Relaxed structures from a DFT study of Li on Cd's site at the I2 stacking fault on (0001) in CdS (P63mc)

They can include metastable forms and reference structures, such as a clean host or a free molecule. Learned potentials proposed many of the starting structures, and made any amorphous part.

A guest at one site (Cd95LiS96, charge -1), relaxed in r2SCAN:
192
Lattice="12.4917 -7.2121 0 0 14.4242 0 -2.082 -1.202 27.0713" pbc="T T T"
S 6.246 -3.606 2.543
S 10.409 -3.606 2.543
S 0 0 2.54
S 4.164 -0.001 2.538
S 8.329 0 2.54
S 2.082 3.607 2.538
S 6.247 3.607 2.537
S 10.41 3.606 2.543
S 0 7.213 2.543
S 4.164 7.213 2.54
S 8.328 7.213 2.543
S 2.082 10.818 2.543
Cd 10.411 -6.01 3.388
Cd 4.164 -2.403 3.387
Cd 8.328 -2.403 3.388
Cd 2.083 1.202 3.383
Cd 6.245 1.203 3.383
Cd 10.409 1.202 3.388
Cd 0.001 4.808 3.387
Cd 4.164 4.807 3.383
Cd 8.327 4.808 3.387
Cd 2.083 8.414 3.388
Cd 6.246 8.414 3.388
Cd 0 12.021 3.388
S 10.412 -6.011 5.932
S 4.164 -2.402 5.93
S 8.327 -2.402 5.932
S 2.084 1.203 5.924
S 6.244 1.203 5.924
S 10.408 1.202 5.932
S 0.002 4.807 5.93
S 4.164 4.806 5.924
S 8.326 4.807 5.93
S 2.083 8.413 5.932
S 6.245 8.413 5.932
S 0.001 12.022 5.932
Cd 6.245 -3.606 6.78
Cd 10.411 -3.605 6.78
Cd 0.006 0.004 6.786
Cd 4.164 0.004 6.786
Cd 8.322 0.004 6.786
Cd 2.086 3.604 6.786
Cd 6.242 3.604 6.786
Cd 10.409 3.607 6.78
Cd 0 7.211 6.78
Cd 4.164 7.205 6.786
Cd 8.328 7.211 6.78
Cd 2.083 10.818 6.78
S 6.245 -3.608 9.321
S 10.409 -3.604 9.321
S 0.013 0.007 9.323
S 4.164 0.006 9.318
S 8.315 0.007 9.323
S 2.088 3.603 9.318
S 6.241 3.603 9.318
S 10.411 3.608 9.321
S -0.002 7.212 9.321
S 4.164 7.197 9.323
S 8.33 7.212 9.321
S 2.084 10.816 9.321
Cd 10.417 -6.012 10.164
Cd 4.164 -2.391 10.166
Cd 8.326 -2.397 10.164
Cd 2.094 1.209 10.23
Cd 6.235 1.208 10.23
Cd 10.403 1.2 10.164
Cd 0.012 4.801 10.166
Cd 4.164 4.795 10.23
Cd 8.316 4.801 10.166
Cd 2.088 8.409 10.164
Cd 6.241 8.409 10.164
Cd 0.002 12.027 10.164
S 10.42 -6.002 12.707
S 4.164 -2.404 12.707
S 8.316 -2.399 12.707
S 2.161 1.248 12.734
S 6.167 1.248 12.734
S 10.4 1.21 12.707
S 4.164 4.717 12.734
S 0 4.808 12.707
S 8.328 4.808 12.707
S 2.08 8.401 12.707
S 6.248 8.401 12.707
S 0.012 12.025 12.707
Cd 8.328 -4.808 13.529
Cd 10.41 -1.202 13.524
Cd 2.092 -1.133 13.512
Cd 6.236 -1.133 13.512
Cd 0.065 2.378 13.512
Li 4.164 2.404 13.538
Cd 8.263 2.378 13.512
Cd 2.137 5.967 13.511
Cd 6.191 5.967 13.511
Cd 10.41 6.01 13.524
Cd 0 9.616 13.529
Cd 4.164 9.616 13.524
S 4.164 2.404 15.989
S 8.328 -4.808 16.085
S 2.089 -1.203 16.079
S 6.238 -1.203 16.079
S 10.403 -1.198 16.082
S 0.003 2.411 16.079
S 8.325 2.411 16.079
S 2.077 6.004 16.079
S 6.25 6.004 16.079
S 10.417 6.014 16.082
S 0 9.616 16.085
S 4.164 9.608 16.082
Cd 6.242 -3.6 16.901
Cd 10.417 -3.606 16.901
Cd 0.014 0.008 16.897
Cd 8.313 0.008 16.897
Cd 4.164 0.062 16.874
Cd 2.136 3.575 16.874
Cd 6.191 3.575 16.874
Cd 10.402 3.606 16.901
Cd 0.004 7.205 16.901
Cd 4.164 7.195 16.897
Cd 8.324 7.205 16.901
Cd 2.086 10.825 16.901
S 4.164 0.001 19.45
S 2.083 3.606 19.45
S 6.245 3.605 19.45
S 6.245 -3.606 19.463
S 10.409 -3.606 19.463
S 0 0 19.461
S 8.327 0 19.461
S 10.41 3.606 19.463
S -0.001 7.212 19.463
S 4.164 7.212 19.461
S 8.328 7.212 19.463
S 2.082 10.818 19.463
Cd 8.328 -4.808 20.285
Cd 2.088 -1.198 20.279
Cd 6.24 -1.198 20.279
Cd 10.408 -1.201 20.285
Cd 0.006 2.407 20.278
Cd 4.164 2.404 20.275
Cd 8.321 2.407 20.279
Cd 2.083 6.003 20.279
Cd 6.245 6.003 20.279
Cd 10.411 6.011 20.285
Cd 0 9.616 20.285
Cd 4.164 9.614 20.285
S 8.328 -4.808 22.844
S 2.082 -1.202 22.84
S 6.246 -1.202 22.84
S 10.409 -1.202 22.843
S 0 2.405 22.84
S 4.164 2.404 22.838
S 8.327 2.404 22.84
S 2.082 6.01 22.84
S 6.246 6.009 22.84
S 10.41 6.01 22.844
S 0 9.616 22.844
S 4.164 9.615 22.844
Cd 6.246 -3.605 23.673
Cd 10.411 -3.606 23.672
Cd 0.001 0.001 23.67
Cd 4.164 0.001 23.669
Cd 8.326 0.001 23.671
Cd 2.083 3.605 23.669
Cd 6.245 3.605 23.67
Cd 10.408 3.605 23.673
Cd 0.001 7.211 23.673
Cd 4.164 7.21 23.671
Cd 8.326 7.211 23.673
Cd 2.082 10.819 23.672
S 6.246 -3.606 26.227
S 10.409 -3.606 26.226
S 0 0 26.224
S 4.164 0 26.224
S 8.328 0 26.226
S 2.082 3.606 26.224
S 6.247 3.607 26.225
S 10.41 3.605 26.227
S 0 7.212 26.227
S 4.164 7.212 26.226
S 8.327 7.212 26.227
S 2.082 10.817 26.226
Cd 4.164 -4.809 27.065
Cd 8.328 -4.808 27.065
Cd -2.082 -1.202 27.063
Cd 2.082 -1.202 27.061
Cd 6.246 -1.202 27.063
Cd 0 2.404 27.061
Cd 4.164 2.404 27.06
Cd 8.327 2.404 27.065
Cd -2.082 6.01 27.065
Cd 2.082 6.01 27.063
Cd 6.246 6.01 27.065
Cd 0 9.616 27.065

A guest at one site (Cd95LiS96, charge -1), relaxed in r2SCAN:
192
Lattice="12.4917 -7.2121 0 0 14.4242 0 -2.082 -1.202 27.0713" pbc="T T T"
Cd 6.246 -3.606 0.006
Cd 10.411 -3.606 0.005
Cd 8.328 0 0.006
Cd 6.246 3.606 0.005
Cd 10.412 3.606 0.006
Cd 0.001 7.212 0.006
Cd 4.165 7.211 0.006
Cd 8.33 7.213 0.006
Cd 2.083 10.819 0.005
S 6.245 -3.605 2.55
S 10.412 -3.606 2.548
S 0.001 0 2.536
S 4.165 0 2.536
S 8.327 0.001 2.55
S 2.083 3.606 2.536
S 6.246 3.606 2.548
S 10.413 3.607 2.55
S 0.001 7.21 2.55
S 4.165 7.21 2.55
S 8.331 7.213 2.55
S 2.083 10.819 2.548
Cd 10.418 -6.012 3.401
Cd 4.163 -2.397 3.402
Cd 8.33 -2.404 3.398
Cd 2.083 1.202 3.395
Cd 6.24 1.2 3.402
Cd 10.411 1.202 3.398
Cd 0.006 4.803 3.402
Cd 4.16 4.803 3.402
Cd 8.328 4.808 3.398
Cd 2.083 8.415 3.398
Cd 6.247 8.414 3.398
Cd 0.003 12.027 3.401
S 10.422 -6.015 5.938
S 4.163 -2.392 5.938
S 8.33 -2.405 5.938
S 2.082 1.202 5.918
S 6.235 1.197 5.938
S 10.41 1.202 5.94
S 0.01 4.801 5.938
S 4.155 4.801 5.938
S 8.327 4.807 5.938
S 2.083 8.416 5.939
S 6.246 8.414 5.94
S 0.002 12.032 5.938
Cd 6.239 -3.601 6.783
Cd 10.417 -3.61 6.785
Cd 0.018 0.01 6.846
Cd 4.147 0.01 6.846
Cd 8.32 0.003 6.783
Cd 2.083 3.585 6.846
Cd 6.24 3.602 6.785
Cd 10.418 3.612 6.782
Cd 0.002 7.203 6.782
Cd 4.163 7.203 6.783
Cd 8.337 7.216 6.782
Cd 2.083 10.826 6.785
S 6.234 -3.602 9.325
S 10.41 -3.606 9.325
S 0.079 0.045 9.349
S 4.086 0.045 9.349
S 8.318 0.008 9.325
S 2.082 3.515 9.349
S 6.247 3.606 9.325
S 10.423 3.61 9.325
S -0.002 7.199 9.325
S 4.167 7.199 9.325
S 8.338 7.221 9.325
S 2.082 10.818 9.325
Cd 10.475 -6.036 10.125
Cd 8.328 -2.404 10.138
Cd 4.154 -2.335 10.125
Li 2.082 1.202 10.147
Cd 6.182 1.176 10.125
Cd 10.41 1.202 10.143
Cd 0.055 4.765 10.125
Cd 4.11 4.765 10.125
Cd 8.329 4.808 10.139
Cd 2.082 8.414 10.138
Cd 6.246 8.414 10.143
Cd 0.01 12.089 10.125
S 2.082 1.202 12.599
S 10.413 -6.004 12.692
S 4.157 -2.404 12.692
S 8.321 -2.4 12.696
S 6.242 1.209 12.692
S 10.41 1.202 12.699
S -0.004 4.802 12.692
S 4.168 4.802 12.692
S 8.335 4.812 12.696
S 2.082 8.406 12.696
S 6.246 8.414 12.699
S 0.008 12.02 12.692
Cd 8.336 -4.809 13.513
Cd 6.231 -1.194 13.51
Cd 10.414 -1.209 13.513
Cd 2.082 -1.138 13.485
Cd 0.055 2.372 13.486
Cd 4.109 2.372 13.485
Cd 8.32 2.403 13.513
Cd 2.082 5.993 13.51
Cd 6.242 6.003 13.513
Cd 10.425 6.018 13.511
Cd 0.004 9.623 13.513
Cd 4.16 9.623 13.513
S 8.326 -4.807 16.076
S 2.081 -1.203 16.063
S 6.243 -1.201 16.075
S 10.407 -1.202 16.076
S -0.001 2.404 16.063
S 4.164 2.404 16.063
S 8.329 2.405 16.076
S 2.082 6.006 16.075
S 6.247 6.01 16.076
S 10.412 6.011 16.075
S 0 9.614 16.076
S 4.163 9.614 16.076
Cd 6.243 -3.604 16.901
Cd 10.415 -3.61 16.897
Cd 0.007 0.004 16.896
Cd 4.156 0.004 16.896
Cd 8.325 0 16.902
Cd 2.082 3.597 16.896
Cd 6.24 3.602 16.896
Cd 10.411 3.608 16.901
Cd 0 7.209 16.901
Cd 4.162 7.209 16.902
Cd 8.33 7.212 16.901
Cd 2.082 10.824 16.896
S 6.245 -3.606 19.46
S 10.41 -3.606 19.457
S 0 0 19.457
S 4.164 0 19.457
S 8.327 0 19.46
S 2.082 3.606 19.457
S 6.245 3.606 19.457
S 10.41 3.605 19.46
S 0 7.211 19.46
S 4.164 7.212 19.46
S 8.327 7.212 19.46
S 2.082 10.818 19.457
Cd 8.328 -4.807 20.288
Cd 2.082 -1.202 20.287
Cd 6.244 -1.202 20.289
Cd 10.409 -1.203 20.29
Cd 0 2.404 20.287
Cd 4.164 2.404 20.288
Cd 8.326 2.404 20.289
Cd 2.082 6.008 20.289
Cd 6.245 6.008 20.29
Cd 10.411 6.01 20.288
Cd 0.001 9.616 20.288
Cd 4.163 9.616 20.289
S 8.328 -4.807 22.842
S 2.084 -1.203 22.841
S 6.247 -1.202 22.843
S 10.41 -1.201 22.844
S 0.001 2.405 22.841
S 4.165 2.404 22.842
S 8.327 2.404 22.844
S 2.083 6.011 22.843
S 6.246 6.009 22.844
S 10.41 6.01 22.842
S 0.001 9.615 22.842
S 4.165 9.615 22.844
Cd 6.246 -3.606 23.683
Cd 10.41 -3.606 23.68
Cd 0.001 0 23.675
Cd 4.165 0.001 23.679
Cd 8.328 0 23.683
Cd 2.083 3.606 23.679
Cd 6.246 3.606 23.683
Cd 10.41 3.605 23.679
Cd 0.001 7.212 23.683
Cd 4.165 7.212 23.683
Cd 8.328 7.213 23.679
Cd 2.083 10.817 23.68
S 6.247 -3.606 26.232
S 10.409 -3.605 26.228
S 0.001 0 26.223
S 4.167 0.001 26.227
S 8.329 0 26.232
S 2.085 3.607 26.228
S 6.247 3.606 26.232
S 10.411 3.604 26.227
S 0.001 7.212 26.232
S 4.165 7.212 26.232
S 8.327 7.213 26.227
S 2.083 10.816 26.228
Cd -2.081 -1.202 27.067
Cd 2.083 -1.202 27.068
Cd 0.001 2.404 27.067

A guest at one site (Cd95LiS96, charge -1), relaxed in r2SCAN:
192
Lattice="12.4917 -7.2121 0 0 14.4242 0 -2.082 -1.202 27.0713" pbc="T T T"
S 6.246 -3.606 2.538
S 10.41 -3.606 2.538
S 0.001 0 2.536
S 4.165 0 2.537
S 8.328 0 2.539
S 2.083 3.607 2.537
S 6.246 3.606 2.538
S 10.41 3.606 2.538
S 0.001 7.212 2.538
S 4.164 7.212 2.539
S 8.328 7.212 2.538
S 2.083 10.818 2.538
Cd 10.411 -6.01 3.374
Cd 4.164 -2.403 3.376
Cd 8.328 -2.404 3.376
Cd 2.083 1.202 3.373
Cd 6.246 1.202 3.377
Cd 10.411 1.202 3.376
Cd 0.001 4.808 3.376
Cd 4.164 4.808 3.377
Cd 8.328 4.808 3.375
Cd 2.082 8.414 3.376
Cd 6.246 8.414 3.376
Cd 0.001 12.021 3.374
S 10.41 -6.01 5.922
S 4.164 -2.404 5.924
S 8.328 -2.404 5.925
S 2.083 1.202 5.922
S 6.247 1.203 5.926
S 10.411 1.201 5.925
S 0.001 4.808 5.924
S 4.165 4.808 5.926
S 8.329 4.808 5.924
S 2.082 8.414 5.925
S 6.246 8.415 5.925
S 0.001 12.02 5.922
Cd 6.245 -3.606 6.772
Cd 10.41 -3.607 6.77
Cd 0.001 0 6.767
Cd 4.164 0 6.77
Cd 8.328 0 6.77
Cd 2.083 3.605 6.77
Cd 6.247 3.607 6.772
Cd 10.411 3.606 6.77
Cd 0.001 7.211 6.772
Cd 4.164 7.212 6.77
Cd 8.329 7.212 6.77
Cd 2.082 10.818 6.77
S 6.243 -3.604 9.316
S 10.409 -3.607 9.313
S 0 0 9.308
S 4.164 0.001 9.313
S 8.328 0 9.315
S 2.083 3.605 9.313
S 6.25 3.608 9.316
S 10.412 3.606 9.312
S 0 7.208 9.316
S 4.164 7.212 9.315
S 8.329 7.213 9.312
S 2.081 10.818 9.313
Cd 10.413 -6.012 10.169
Cd 4.159 -2.401 10.168
Cd 8.328 -2.406 10.162
Cd 2.079 1.2 10.168
Cd 6.245 1.203 10.162
Cd 10.411 1.203 10.162
Cd 0 4.802 10.168
Cd 4.164 4.807 10.162
Cd 8.334 4.811 10.168
Cd 2.081 8.414 10.162
Cd 6.247 8.415 10.162
Cd 0 12.024 10.169
S 10.415 -6.013 12.7
S 4.152 -2.397 12.706
S 8.326 -2.405 12.704
S 2.077 1.198 12.701
S 6.247 1.203 12.704
S 10.411 1.201 12.703
S 0 4.794 12.706
S 4.166 4.808 12.704
S 8.34 4.815 12.706
S 2.081 8.413 12.704
S 6.246 8.416 12.703
S 0 12.026 12.7
Cd 8.34 -4.815 13.552
Cd 2.071 -1.196 13.616
Cd 6.239 -1.205 13.551
Cd 10.415 -1.207 13.55
Cd 0.001 2.39 13.615
Cd 4.153 2.397 13.552
Cd 8.329 2.411 13.55
Cd 2.077 6.005 13.55
Cd 6.253 6.007 13.55
Cd 10.421 6.017 13.615
Cd 0 9.629 13.552
Cd 4.163 9.623 13.55
S 8.329 -4.809 16.093
S 2.003 -1.157 16.119
S 6.236 -1.195 16.094
S 10.408 -1.215 16.094
S 0 2.312 16.119
S 4.164 2.403 16.093
S 8.34 2.408 16.094
S 2.084 5.997 16.094
S 6.256 6.018 16.094
S 10.489 6.055 16.119
S 0 9.616 16.093
S 4.152 9.62 16.094
Cd 6.247 -3.607 16.912
Cd 10.466 -3.649 16.899
Li 0 0 16.927
Cd 4.099 -0.026 16.898
Cd 8.328 0 16.918
Cd 2.027 3.563 16.899
Cd 6.246 3.605 16.912
Cd 10.42 3.675 16.899
Cd 0 7.212 16.912
Cd 4.164 7.212 16.918
Cd 8.393 7.186 16.898
Cd 2.072 10.887 16.899
S 0.001 0 19.379
S 6.25 -3.608 19.468
S 10.418 -3.606 19.465
S 4.161 -0.007 19.465
S 8.328 0 19.473
S 2.075 3.606 19.465
S 6.244 3.604 19.469
S 10.406 3.612 19.464
S 0.001 7.215 19.468
S 4.165 7.212 19.473
S 8.332 7.205 19.464
S 2.087 10.824 19.465
Cd 8.34 -4.815 20.274
Cd 2.029 -1.171 20.257
Cd 6.238 -1.201 20.285
Cd 10.413 -1.21 20.285
Cd 0 2.342 20.258
Cd 4.153 2.397 20.273
Cd 8.335 2.41 20.285
Cd 2.08 6.002 20.285
Cd 6.255 6.012 20.285
Cd 10.464 6.041 20.258
Cd 0 9.629 20.274
Cd 4.159 9.623 20.285
S 8.329 -4.808 22.839
S 2.082 -1.201 22.834
S 6.247 -1.202 22.847
S 10.41 -1.202 22.847
S 0.001 2.403 22.834
S 4.164 2.404 22.839
S 8.328 2.404 22.847
S 2.083 6.01 22.847
S 6.246 6.01 22.847
S 10.411 6.011 22.834
S 0.001 9.616 22.84
S 4.165 9.616 22.847
Cd 6.249 -3.607 23.667
Cd 10.415 -3.611 23.661
Cd 0.001 0 23.659
Cd 4.158 -0.002 23.661
Cd 8.328 0 23.669
Cd 2.078 3.601 23.661
Cd 6.244 3.605 23.667
Cd 10.412 3.612 23.661
Cd 0.001 7.215 23.667
Cd 4.164 7.212 23.669
Cd 8.335 7.21 23.661
Cd 2.081 10.825 23.661
S 6.247 -3.606 26.226
S 10.411 -3.606 26.223
S 0.001 0 26.222
S 4.164 0 26.223
S 8.328 0 26.228
S 2.083 3.606 26.223
S 6.246 3.606 26.226
S 10.411 3.606 26.223
S 0.001 7.213 26.226
S 4.164 7.212 26.228
S 8.329 7.212 26.223
S 2.083 10.818 26.223
Cd 4.164 -4.807 27.055
Cd 8.33 -4.809 27.054
Cd -2.08 -1.201 27.052
Cd 2.082 -1.201 27.053
Cd 6.245 -1.202 27.056
Cd 0.001 2.403 27.053
Cd 4.163 2.403 27.055
Cd 8.329 2.405 27.055
Cd -2.081 6.009 27.055
Cd 2.082 6.009 27.056
Cd 6.248 6.01 27.055
Cd 0.001 9.618 27.054

A guest at one site (Cd95LiS96, charge -1), relaxed in r2SCAN:
192
Lattice="12.4917 -7.2121 0 0 14.4242 0 -2.082 -1.202 27.0713" pbc="T T T"
S 6.247 -3.606 2.542
S 10.411 -3.606 2.535
S 0.002 0.001 2.53
S 4.164 0.001 2.53
S 8.329 0 2.542
S 2.083 3.605 2.529
S 6.246 3.606 2.535
S 10.41 3.606 2.542
S 0.001 7.212 2.542
S 4.165 7.212 2.542
S 8.328 7.212 2.542
S 2.083 10.818 2.535
Cd 10.417 -6.012 3.356
Cd 4.163 -2.397 3.357
Cd 8.331 -2.405 3.362
Cd 2.083 1.202 3.354
Cd 6.24 1.2 3.357
Cd 10.41 1.202 3.364
Cd 0.006 4.803 3.356
Cd 4.16 4.803 3.356
Cd 8.326 4.807 3.362
Cd 2.083 8.417 3.362
Cd 6.246 8.414 3.364
Cd 0.003 12.027 3.357
S 10.41 -6.01 5.918
S 4.165 -2.404 5.918
S 8.329 -2.404 5.921
S 2.083 1.202 5.918
S 6.247 1.202 5.918
S 10.41 1.202 5.923
S 0.001 4.808 5.918
S 4.165 4.808 5.918
S 8.327 4.808 5.921
S 2.083 8.414 5.921
S 6.246 8.414 5.923
S 0.001 12.02 5.918
Cd 10.412 -3.606 6.749
Cd 0.002 0.001 6.747
Cd 4.164 0.001 6.748
Cd 2.083 3.605 6.748
Cd 10.411 3.607 6.75
Cd 8.33 7.212 6.75
Cd 2.083 10.819 6.749
Cd 6.246 -3.605 6.751
Cd 8.327 0 6.752
Cd 6.245 3.605 6.75
Cd 0.001 7.211 6.751
Cd 4.164 7.211 6.752
S 6.248 -3.607 9.305
S 10.411 -3.605 9.304
S 0.001 0 9.302
S 4.166 -0.001 9.303
S 8.328 0 9.306
S 2.083 3.607 9.303
S 6.245 3.605 9.305
S 10.41 3.606 9.304
S 0.001 7.214 9.305
S 4.164 7.212 9.306
S 8.328 7.212 9.304
S 2.084 10.818 9.304
Cd 10.41 -6.01 10.137
Cd 4.166 -2.404 10.14
Cd 8.329 -2.404 10.143
Cd 2.083 1.202 10.136
Cd 6.246 1.202 10.143
Cd 10.41 1.202 10.143
Cd 0.001 4.809 10.14
Cd 4.164 4.808 10.143
Cd 8.327 4.807 10.14
Cd 2.083 8.415 10.143
Cd 6.247 8.414 10.143
Cd 0.001 12.02 10.137
S 10.409 -6.009 12.686
S 4.167 -2.405 12.689
S 8.329 -2.404 12.693
S 2.084 1.203 12.685
S 6.246 1.202 12.693
S 10.41 1.202 12.693
S 0.001 4.811 12.689
S 4.164 4.808 12.693
S 8.326 4.807 12.689
S 2.083 8.414 12.693
S 6.246 8.414 12.693
S 0.001 12.019 12.686
Cd 8.329 -4.809 13.54
Cd 2.083 -1.202 13.531
Cd 6.246 -1.202 13.541
Cd 10.411 -1.202 13.541
Cd 0.001 2.405 13.531
Cd 4.163 2.403 13.54
Cd 8.328 2.404 13.541
Cd 2.082 6.01 13.541
Cd 6.246 6.01 13.541
Cd 10.41 6.01 13.531
Cd 0 9.617 13.54
Cd 4.164 9.616 13.541
S 8.329 -4.809 16.084
S 2.082 -1.202 16.072
S 6.245 -1.201 16.085
S 10.41 -1.203 16.085
S 0 2.404 16.072
S 4.163 2.403 16.084
S 8.329 2.405 16.085
S 2.082 6.009 16.085
S 6.247 6.011 16.085
S 10.41 6.01 16.072
S 0 9.618 16.084
S 4.163 9.617 16.085
Cd 6.248 -3.607 16.937
Cd 10.415 -3.611 16.94
Cd 0 0 16.934
Cd 4.158 -0.002 16.94
Cd 8.328 0 16.937
Cd 2.077 3.602 16.941
Cd 6.245 3.605 16.937
Cd 10.411 3.613 16.94
Cd 0 7.214 16.937
Cd 4.164 7.212 16.937
Cd 8.335 7.21 16.94
Cd 2.081 10.825 16.94
S 6.248 -3.607 19.478
S 10.42 -3.613 19.477
S 0 0 19.456
S 4.153 -0.005 19.477
S 8.328 0 19.479
S 2.072 3.599 19.477
S 6.245 3.605 19.478
S 10.411 3.618 19.477
S 0 7.214 19.478
S 4.164 7.212 19.479
S 8.339 7.207 19.477
S 2.081 10.831 19.477
Cd 8.335 -4.812 20.324
Cd 6.238 -1.198 20.322
Cd 10.411 -1.211 20.322
Cd 4.157 2.4 20.324
Cd 8.336 2.41 20.322
Cd 2.081 6.001 20.321
Cd 6.255 6.014 20.322
Cd 0 9.624 20.324
Cd 4.157 9.622 20.322
Cd 2.065 -1.191 20.384
Cd 0 2.383 20.384
Cd 10.428 6.021 20.384
S 8.329 -4.808 22.864
S 2.003 -1.156 22.888
S 6.236 -1.193 22.864
S 10.408 -1.214 22.864
S 0 2.314 22.887
S 4.164 2.404 22.864
S 8.34 2.408 22.864
S 2.085 5.998 22.864
S 6.256 6.019 22.864
S 10.489 6.055 22.888
S 0.001 9.617 22.864
S 4.152 9.621 22.864
Cd 6.246 -3.606 23.678
Cd 10.465 -3.649 23.665
Li 0 0.001 23.692
Cd 4.099 -0.026 23.665
Cd 8.328 0 23.685
Cd 2.028 3.564 23.665
Cd 6.246 3.606 23.678
Cd 10.42 3.675 23.665
Cd 0.001 7.212 23.678
Cd 4.164 7.213 23.685
Cd 8.393 7.186 23.665
Cd 2.072 10.888 23.666
S 0 0 26.145
S 6.249 -3.608 26.235
S 10.418 -3.606 26.231
S 4.161 -0.007 26.231
S 8.328 0 26.24
S 2.075 3.606 26.231
S 6.244 3.605 26.235
S 10.406 3.613 26.231
S 0.001 7.215 26.235
S 4.165 7.212 26.24
S 8.332 7.205 26.231
S 2.086 10.825 26.232
Cd 8.34 -4.814 27.04
Cd -2.027 -1.171 27.025
Cd 2.029 -1.17 27.024
Cd 0.001 2.342 27.024
Cd 4.153 2.398 27.04
Cd 0.001 9.629 27.04
Cd 4.159 -4.801 27.052
Cd 6.238 -1.2 27.052
Cd 8.334 2.411 27.052
Cd -2.079 6.002 27.052
Cd 2.08 6.002 27.052
Cd 6.255 6.012 27.052
